Relaxed surfaces of TmV17B36 (P6/mmm)

Miller indices refer to the conventional cell with roughly a = 3.0 Å, c = 54.5 Å. A slab's termination, or an adsorbate's site, needn't be the most stable one. Unless it was free, the lattice is the bulk crystal's, which may come from another functional.

A (0001) slab (72 B, 2 Tm and 34 V atoms), relaxed in PBEsol:
108
Lattice="2.9904 0 0 0 5.1796 0 0 0 69.8696" pbc="T T F"
Tm 0 0 7.765
B 1.495 0.893 9.535
B 1.495 4.286 9.535
B 0 1.738 9.588
B 0 3.441 9.588
V 0 0 11.095
V 1.495 2.59 11.126
B 1.495 0.862 12.562
B 0 1.724 12.569
B 0 3.456 12.569
B 1.495 4.318 12.562
V 0 0 14.076
V 1.495 2.59 14.065
B 1.495 0.863 15.55
B 1.495 4.317 15.55
B 0 1.726 15.552
B 0 3.453 15.552
V 0 0 17.049
V 1.495 2.59 17.045
B 1.495 0.863 18.535
B 0 1.726 18.536
B 0 3.453 18.536
B 1.495 4.316 18.535
V 0 0 20.028
V 1.495 2.59 20.027
B 1.495 0.863 21.518
B 0 1.727 21.518
B 0 3.453 21.518
B 1.495 4.317 21.518
V 0 0 23.009
V 1.495 2.59 23.008
B 1.495 0.863 24.499
B 0 1.727 24.499
B 0 3.453 24.499
B 1.495 4.316 24.499
V 0 0 25.99
V 1.495 2.59 25.99
B 1.495 0.863 27.481
B 0 1.727 27.481
B 0 3.453 27.481
B 1.495 4.316 27.481
V 0 0 28.972
V 1.495 2.59 28.971
B 1.495 0.863 30.462
B 0 1.727 30.462
B 0 3.453 30.462
B 1.495 4.316 30.462
V 0 0 31.953
V 1.495 2.59 31.953
B 1.495 0.863 33.444
B 0 1.727 33.444
B 0 3.453 33.444
B 1.495 4.316 33.444
V 0 0 34.935
V 1.495 2.59 34.935
B 1.495 0.863 36.426
B 0 1.727 36.426
B 0 3.453 36.426
B 1.495 4.316 36.426
V 0 0 37.916
V 1.495 2.59 37.916
B 1.495 0.863 39.407
B 0 1.727 39.407
B 0 3.453 39.407
B 1.495 4.316 39.407
V 0 0 40.898
V 1.495 2.59 40.898
B 1.495 0.863 42.389
B 0 1.727 42.389
B 0 3.453 42.389
B 1.495 4.316 42.389
V 0 0 43.879
V 1.495 2.59 43.88
B 1.495 0.863 45.37
B 0 1.727 45.37
B 0 3.453 45.37
B 1.495 4.317 45.37
V 0 0 46.862
V 1.495 2.59 46.861
B 1.495 0.863 48.352
B 0 1.727 48.352
B 0 3.453 48.352
B 1.495 4.317 48.352
V 0 0 49.842
V 1.495 2.59 49.841
B 1.495 0.863 51.334
B 0 1.727 51.334
B 0 3.453 51.334
B 1.495 4.316 51.334
V 0 0 52.824
V 1.495 2.59 52.821
B 1.495 0.864 54.318
B 0 1.727 54.32
B 0 3.453 54.32
B 1.495 4.316 54.318
V 0 0 55.804
V 1.495 2.59 55.794
B 1.495 0.866 57.301
B 0 1.728 57.307
B 0 3.452 57.307
B 1.495 4.314 57.301
V 0 0 58.743
V 1.495 2.59 58.774
B 1.495 0.852 60.282
B 0 1.696 60.334
B 0 3.483 60.334
B 1.495 4.328 60.282
Tm 1.495 2.59 62.104

A (0001) slab (36 B, 1 Tm and 17 V atoms), relaxed in PBEsol with the first 45 atoms held:
54
Lattice="2.9904 0 0 -1.4952 2.5898 0 0 0 67.9338" pbc="T T F"
V 0 0 12.138
B 1.495 0.863 13.62
B 0 1.727 13.62
V 0 0 15.115
B 1.495 0.863 16.603
B 0 1.727 16.603
V 0 0 18.095
B 1.495 0.863 19.585
B 0 1.727 19.585
V 0 0 21.076
B 1.495 0.863 22.566
B 0 1.727 22.566
V 0 0 24.055
B 1.495 0.863 25.546
B 0 1.727 25.546
V 0 0 27.037
B 1.495 0.863 28.528
B 0 1.727 28.528
V 0 0 30.018
B 1.495 0.863 31.508
B 0 1.727 31.508
V 0 0 32.999
B 1.495 0.863 34.49
B 0 1.727 34.49
V 0 0 35.98
B 1.495 0.863 37.47
B 0 1.727 37.47
V 0 0 38.961
B 1.495 0.863 40.452
B 0 1.727 40.452
V 0 0 41.944
B 1.495 0.863 43.432
B 0 1.727 43.432
V 0 0 44.922
B 1.495 0.863 46.413
B 0 1.727 46.413
V 0 0 47.903
B 1.495 0.863 49.395
B 0 1.727 49.395
V 0 0 50.884
B 1.495 0.863 52.378
B 0 1.727 52.378
V 0 0 53.86
B 1.495 0.863 55.358
B 0 1.727 55.358
B 1.495 0.863 7.659
B 0 1.727 7.659
V 0 0 9.178
B 1.495 0.863 10.631
B 0 1.727 10.631
V 0 0 56.816
B 1.495 0.863 58.347
B 0 1.727 58.347
Tm 0 0 60.191
